Relaxed structures: P-3m1 ZrTe2(0001) on P-3m1 CaZn2P2(0001)

1 cell of ZrTe2(0001) on 1 of CaZn2P2(0001), with [2-1-10] along [11-20]; the film is strained by +0.4% and +0.4% in the plane and −0.4% along its normal. The learned potential PET-MAD placed the film on the substrate, for up to three pairs of terminations. DFT then relaxed up to 6 Å on each side of the interface, with the rest of the substrate held and the rest of the film rigid, and the same atoms of each slab alone.

The interface (4 Ca, 8 P, 4 Te, 8 Zn and 2 Zr atoms), relaxed in r2SCAN+rVV10:
26
Lattice="4.0037 0 0 -2.0019 3.4673 0 0 0 51.2" pbc="T T F"
Zn 2 1.157 6.611
P -0.003 2.312 6.967
Ca 4.003 0 8.879
P 2.002 1.155 10.65
Zn 0 2.312 11.346
Zn 2.002 1.156 13.154
P 0 2.312 13.859
Ca 0 0 15.645
P 2.002 1.156 17.432
Zn 0 2.312 18.137
Zn 2.002 1.156 19.944
P 0 2.312 20.649
Ca 0 0 22.436
P 2.002 1.156 24.222
Zn 0 2.312 24.927
Zn 2.002 1.156 26.735
P 0.004 2.309 27.416
Ca -1.998 3.465 29.239
P 2.003 1.155 31.026
Zn 0.007 2.307 31.578
Te 0.006 2.315 34.369
Zr 0.009 0.002 36.14
Te 2.02 1.153 37.889
Te 0.025 2.32 41.083
Zr -1.979 3.464 42.838
Te 2.031 1.162 44.599

The slab of P-3m1 CaZn2P2(0001) alone (4 Ca, 8 P and 8 Zn atoms), relaxed in r2SCAN+rVV10:
20
Lattice="4.0037 0 0 -2.0019 3.4673 0 0 0 38.4" pbc="T T F"
Zn 2 1.157 6.772
P -0.003 2.312 7.128
Ca 4.003 0 9.04
P 2.002 1.155 10.811
Zn 0 2.312 11.507
Zn 2.002 1.156 13.315
P 0 2.312 14.02
Ca 0 0 15.806
P 2.002 1.156 17.593
Zn 0 2.312 18.297
Zn 2.002 1.156 20.105
P 0 2.312 20.81
Ca 0 0 22.597
P 2.002 1.156 24.383
Zn 0 2.312 25.088
Zn 2.002 1.156 26.896
P 0.001 2.312 27.6
Ca 0 0 29.384
P 2.002 1.156 31.286
Zn 0 2.311 31.642

The strained slab of P-3m1 ZrTe2(0001) alone (4 Te and 2 Zr atoms), relaxed in r2SCAN+rVV10:
6
Lattice="4.0037 0 0 -2.0019 3.4673 0 0 0 24" pbc="T T F"
Te 0.012 2.324 6.855
Zr 0.011 0.006 8.615
Te 2.016 1.169 10.37
Te 0.022 2.327 13.63
Zr 0.02 0.004 15.385
Te 2.029 1.169 17.145
